Relaxed structures: P-3m1 Ag2F(10-10) on I-4 ZnAl2Se4(100)

7 cells of Ag2F(10-10) on 2 of ZnAl2Se4(100), with [0001] along [010]; the film is strained by +4.4% and −3.0% in the plane and +0.1% along its normal. The learned potential PET-MAD placed the film on the substrate, for up to three pairs of terminations. DFT then relaxed up to 6 Å on each side of the interface, with the rest of the substrate held and the rest of the film rigid, and the same atoms of each slab alone.

The interface (70 Ag, 28 Al, 35 F, 56 Se and 14 Zn atoms), relaxed in r2SCAN+rVV10:
203
Lattice="5.5429 0 0 0 21.7036 0 0 0 46.08" pbc="T T F"
Se 1.463 1.282 6.515
Se 1.463 12.134 6.515
Se 4.113 4.137 6.626
Se 4.113 14.989 6.626
Al 2.74 2.65 7.858
Al 2.74 13.502 7.858
Zn 0.349 0.457 8.347
Zn 0.349 11.309 8.347
Al 5.171 4.981 8.447
Al 5.171 15.833 8.447
Se 4.135 6.881 9.403
Se 4.135 17.733 9.403
Se 1.417 3.954 9.521
Se 1.454 9.416 9.457
Se 1.417 14.806 9.521
Se 1.454 20.268 9.457
Se 4.095 1.47 9.554
Se 4.095 12.322 9.554
Zn 2.758 5.45 10.904
Al 0.011 8.152 10.886
Al 2.786 10.835 10.872
Zn 2.758 16.302 10.904
Al 0.011 19.004 10.886
Al 2.786 21.687 10.872
Se 1.373 1.414 12.202
Se 1.373 12.266 12.202
Se 4.231 3.991 12.254
Se 1.403 6.86 12.345
Se 4.083 9.417 12.289
Se 4.231 14.843 12.254
Se 1.403 17.712 12.345
Se 4.083 20.269 12.289
Zn 0 0 13.657
Al 2.771 2.713 13.657
Al 0 5.426 13.657
Zn 0 10.852 13.657
Al 2.771 13.565 13.657
Al 0 16.278 13.657
Se 4.14 6.86 14.969
Se 1.46 9.417 15.025
Se 4.14 17.712 14.969
Se 1.46 20.269 15.025
Se 4.175 1.435 15.117
Se 1.312 3.991 15.061
Se 4.175 12.286 15.117
Se 1.312 14.843 15.061
Al 2.771 0 16.429
Zn 2.771 5.426 16.429
Al 0 8.139 16.429
Al 2.771 10.852 16.429
Zn 2.771 16.278 16.429
Al 0 18.991 16.429
Se 1.368 1.435 17.741
Se 1.368 12.286 17.741
Se 4.231 3.991 17.797
Se 4.083 9.417 17.832
Se 4.231 14.843 17.797
Se 4.083 20.269 17.832
Se 1.403 6.86 17.888
Se 1.403 17.712 17.888
Zn 0 0 19.2
Al 2.771 2.713 19.2
Al 0 5.426 19.2
Zn 0 10.852 19.2
Al 2.771 13.565 19.2
Al 0 16.278 19.2
Se 4.133 6.819 20.54
Se 1.428 9.367 20.522
Se 4.162 17.736 20.524
Se 1.349 4.019 20.614
Se 1.313 14.859 20.618
Se 1.474 20.255 20.566
Se 4.198 1.424 20.663
Se 4.163 12.257 20.659
Al 2.773 10.733 21.913
Zn 2.776 16.336 21.931
Al 0.044 8.036 21.99
Al 0.007 19.035 21.992
Al 2.799 21.683 21.972
Zn 2.785 5.42 22.141
Se 1.449 12.253 23.238
Se 1.513 1.503 23.257
Se 4.12 14.767 23.294
Se 4.071 9.331 23.361
Se 4.126 20.287 23.442
Se 4.376 4.114 23.462
Se 1.405 6.901 23.543
Se 1.424 17.75 23.486
Al 0.359 15.828 24.314
Zn 5.264 11.127 24.411
Zn 5.348 0.464 24.514
Al 2.922 2.776 24.814
Al 2.832 13.373 24.877
Al 0.007 5.552 25.144
Se 1.49 14.912 26.076
Se 1.696 4.185 26.178
Se 3.918 11.787 26.238
Se 4.03 1.227 26.286
Ag 5.24 6.402 27.538
Ag 5.265 3.262 27.705
F 1.996 20.363 27.847
Ag 5.41 9.247 27.882
Ag 5.529 12.852 27.909
Ag 5.524 21.505 28.003
F 2.094 17.18 28.136
Ag 0.058 15.847 28.173
Ag 0.377 18.712 28.164
F 1.684 7.877 28.402
F 1.479 10.978 28.488
F 1.476 1.615 28.675
F 1.754 13.986 28.842
F 1.473 4.867 28.975
Ag 3.397 18.847 29.124
Ag 3.162 0.094 29.404
Ag 3.062 3.211 29.428
Ag 3.149 6.36 29.381
Ag 3.135 9.426 29.386
Ag 3.241 12.398 29.532
Ag 3.263 15.662 29.517
Ag 5.258 1.71 30.275
Ag 5.211 4.761 30.284
Ag 5.296 7.81 30.253
Ag 5.342 10.886 30.288
Ag 5.333 14.09 30.436
Ag 5.281 17.28 30.484
Ag 5.298 20.27 30.452
F 1.62 18.746 30.945
F 1.413 0.088 31.185
F 1.419 9.377 31.176
F 1.489 15.677 31.215
F 1.359 3.184 31.286
F 1.365 6.396 31.276
F 1.395 12.46 31.251
Ag 3.073 1.657 31.972
Ag 3.04 4.79 31.957
Ag 3.104 7.847 31.991
Ag 3.115 10.919 32.008
Ag 3.083 14.033 32.032
Ag 3.087 20.274 32.047
Ag 3.081 17.223 32.08
Ag 5.193 0.161 32.891
Ag 5.159 3.234 32.885
Ag 5.184 6.295 32.888
Ag 5.216 9.385 32.891
Ag 5.194 12.489 32.901
Ag 5.19 15.629 32.898
Ag 5.226 18.749 32.914
F 1.335 1.681 33.74
F 1.335 4.781 33.74
F 1.335 7.881 33.74
F 1.335 10.982 33.74
F 1.335 14.083 33.74
F 1.335 17.183 33.74
F 1.335 20.284 33.74
Ag 3.027 0.089 34.608
Ag 3.027 3.189 34.608
Ag 3.027 6.29 34.608
Ag 3.027 9.39 34.608
Ag 3.027 12.491 34.608
Ag 3.027 15.591 34.608
Ag 3.027 18.692 34.608
Ag 5.175 1.648 35.454
Ag 5.175 4.748 35.454
Ag 5.175 7.849 35.454
Ag 5.175 10.949 35.454
Ag 5.175 14.05 35.454
Ag 5.175 17.15 35.454
Ag 5.175 20.251 35.454
F 1.132 0.092 36.489
F 1.132 3.193 36.489
F 1.132 6.294 36.489
F 1.132 9.394 36.489
F 1.132 12.495 36.489
F 1.132 15.595 36.489
F 1.132 18.696 36.489
Ag 2.937 1.642 37.05
Ag 2.937 4.742 37.05
Ag 2.937 7.843 37.05
Ag 2.937 10.943 37.05
Ag 2.937 14.044 37.05
Ag 2.937 17.144 37.05
Ag 2.937 20.245 37.05
Ag 4.889 0.09 38.253
Ag 4.889 3.191 38.253
Ag 4.889 6.291 38.253
Ag 4.889 9.392 38.253
Ag 4.889 12.492 38.253
Ag 4.889 15.593 38.253
Ag 4.889 18.694 38.253
Ag 2.402 0.093 39.323
Ag 2.402 3.194 39.323
Ag 2.402 6.294 39.323
Ag 2.402 9.395 39.323
Ag 2.402 12.496 39.323
Ag 2.402 15.596 39.323
Ag 2.402 18.697 39.323
F 0.669 1.639 39.462
F 0.669 4.74 39.462
F 0.669 7.84 39.462
F 0.669 10.941 39.462
F 0.669 14.041 39.462
F 0.669 17.142 39.462
F 0.669 20.242 39.462

The strained slab of P-3m1 Ag2F(10-10) alone (70 Ag and 35 F atoms), relaxed in r2SCAN+rVV10:
105
Lattice="5.5429 0 0 0 21.7036 0 0 0 25.6" pbc="T T F"
F 2.077 1.641 7.07
F 2.065 4.742 7.079
F 2.072 7.843 7.075
F 2.069 10.942 7.077
F 2.07 14.044 7.075
F 2.072 17.145 7.074
F 2.062 20.244 7.083
Ag 0.34 0.101 7.26
Ag 0.342 3.185 7.261
Ag 0.339 6.296 7.26
Ag 0.341 9.392 7.261
Ag 0.34 12.494 7.261
Ag 0.342 15.595 7.26
Ag 0.337 18.688 7.26
Ag 3.379 0.091 8.317
Ag 3.38 3.193 8.316
Ag 3.378 6.293 8.319
Ag 3.379 9.393 8.318
Ag 3.379 12.495 8.318
Ag 3.38 15.595 8.315
Ag 3.377 18.695 8.32
Ag 5.337 1.644 9.508
Ag 5.34 4.743 9.504
Ag 5.339 7.844 9.507
Ag 5.339 10.945 9.505
Ag 5.339 14.046 9.505
Ag 5.338 17.144 9.507
Ag 5.34 20.247 9.503
F 1.59 0.092 10.097
F 1.591 3.193 10.095
F 1.589 6.294 10.097
F 1.59 9.394 10.097
F 1.589 12.495 10.097
F 1.591 15.595 10.096
F 1.588 18.695 10.098
Ag 3.113 1.643 11.099
Ag 3.114 4.743 11.096
Ag 3.113 7.844 11.098
Ag 3.114 10.945 11.097
Ag 3.114 14.045 11.097
Ag 3.113 17.146 11.098
Ag 3.114 20.246 11.096
Ag 5.23 0.099 11.954
Ag 5.23 3.2 11.954
Ag 5.23 6.3 11.954
Ag 5.23 9.401 11.954
Ag 5.23 12.502 11.954
Ag 5.23 15.602 11.954
Ag 5.23 18.703 11.954
F 1.345 1.668 12.808
F 1.345 4.769 12.808
F 1.345 7.869 12.808
F 1.345 10.97 12.808
F 1.345 14.07 12.808
F 1.345 17.171 12.808
F 1.345 20.271 12.808
Ag 3.036 0.077 13.675
Ag 3.036 3.177 13.675
Ag 3.036 6.278 13.675
Ag 3.036 9.378 13.675
Ag 3.036 12.479 13.675
Ag 3.036 15.579 13.675
Ag 3.036 18.68 13.675
Ag 5.184 1.635 14.522
Ag 5.184 4.736 14.522
Ag 5.184 7.837 14.522
Ag 5.184 10.937 14.522
Ag 5.184 14.038 14.522
Ag 5.184 17.138 14.522
Ag 5.184 20.239 14.522
F 1.141 0.08 15.556
F 1.141 3.181 15.556
F 1.141 6.281 15.556
F 1.141 9.382 15.556
F 1.141 12.482 15.556
F 1.141 15.583 15.556
F 1.141 18.684 15.556
Ag 2.947 1.63 16.117
Ag 2.947 4.73 16.117
Ag 2.947 7.831 16.117
Ag 2.947 10.931 16.117
Ag 2.947 14.032 16.117
Ag 2.947 17.132 16.117
Ag 2.947 20.233 16.117
Ag 4.899 0.078 17.32
Ag 4.899 3.179 17.32
Ag 4.899 6.279 17.32
Ag 4.899 9.38 17.32
Ag 4.899 12.48 17.32
Ag 4.899 15.581 17.32
Ag 4.899 18.681 17.32
Ag 2.412 0.081 18.39
Ag 2.412 3.182 18.39
Ag 2.412 6.282 18.39
Ag 2.412 9.383 18.39
Ag 2.412 12.483 18.39
Ag 2.412 15.584 18.39
Ag 2.412 18.684 18.39
F 0.679 1.627 18.53
F 0.679 4.728 18.53
F 0.679 7.828 18.53
F 0.679 10.928 18.53
F 0.679 14.029 18.53
F 0.679 17.13 18.53
F 0.679 20.23 18.53
